Relaxed structures: In0.5Ga0.5P/In0.25Al0.75As0.25P0.75 on GaAs(001)

Each layer is strained to the substrate's lattice, and an alloy is one quasirandom cell.

A superlattice of the two layers (Al17As8Ga12In19P40), relaxed in r2SCAN:
96
Lattice="7.9917 0 0 0 7.9917 0 0 0 33.7233" pbc="T T T"
Ga 4.009 4.034 0.73
Ga 7.963 4.038 0.67
Ga 4.039 7.95 0.704
In 7.948 7.961 0.665
P 1.978 4.003 1.949
P 2.099 0.004 2.024
P 5.998 4.104 2.043
P 5.891 7.884 2.153
In 2.034 2.033 3.513
In 5.964 2.033 3.514
In 2.024 5.97 3.516
Ga 5.96 5.955 3.509
P 7.878 5.993 4.864
P 0.004 1.991 4.984
P 4.104 5.888 4.971
P 4 2.111 5.092
Ga 4.038 4.037 6.44
In 7.958 4.031 6.442
In 7.947 7.949 6.446
In 4.032 7.959 6.435
P 2.11 4.105 7.798
P 5.886 3.999 7.914
P 1.998 7.879 7.909
P 5.986 0.004 8.024
Ga 2.04 5.958 9.247
In 2.035 2.027 9.253
Ga 5.952 2.03 9.274
Ga 5.961 5.968 9.26
P 0.004 5.892 10.499
P 7.886 2.101 10.608
P 4.001 5.997 10.619
P 4.1 1.984 10.728
Ga 7.953 4.034 11.938
Ga 4.028 4.025 11.954
Ga 4.032 7.95 12.007
In 7.967 7.957 11.971
P 1.994 3.998 13.175
P 5.991 4.098 13.301
P 5.906 7.88 13.443
P 2.098 7.991 13.351
In 5.974 2.04 14.785
In 2.024 2.068 14.788
In 2.019 5.925 14.791
Ga 5.973 5.938 14.778
P 4.112 5.864 16.229
P 7.878 5.877 16.169
P 0.001 2.098 16.285
P 4.001 2.108 16.348
Al 7.918 4.02 17.639
In 7.986 7.949 17.621
Al 4.076 4.021 17.702
In 4.003 7.947 17.67
As 1.977 4.123 18.982
P 6.024 3.994 19.108
P 1.978 7.877 19.15
As 6.018 0.013 19.275
In 1.954 2.004 20.505
Al 6.047 5.926 20.52
Al 1.944 6.001 20.536
Al 6.047 2.078 20.554
As 4.011 5.982 21.877
P 7.975 5.982 21.901
As 4.083 2.008 21.992
P 7.907 2.01 22.006
Al 4.016 4.03 23.324
Al 7.966 4.025 23.262
Al 4.027 7.956 23.328
Al 7.954 7.963 23.266
P 1.982 4.097 24.525
P 6.005 4.008 24.628
P 1.982 7.894 24.567
P 6.007 7.982 24.671
In 1.992 2.029 25.966
Al 5.999 2.021 25.965
Al 1.989 5.962 25.957
Al 6 5.974 25.96
P 4.006 5.905 27.258
P 7.98 5.896 27.265
P 4.1 2.08 27.369
P 7.886 2.089 27.374
Al 4.068 4.026 28.708
Al 7.922 4.025 28.718
In 7.987 7.957 28.736
In 4.001 7.955 28.761
As 2.003 4.089 30.028
P 5.991 4.022 30.14
P 1.984 7.903 30.259
As 6.009 0 30.384
In 1.974 2.029 31.62
Al 6.024 2.113 31.598
Al 6.026 5.9 31.608
Al 1.963 5.972 31.58
P 0.004 5.881 32.916
P 7.877 2.12 33.032
As 3.991 5.97 32.976
As 4.112 2.018 33.098
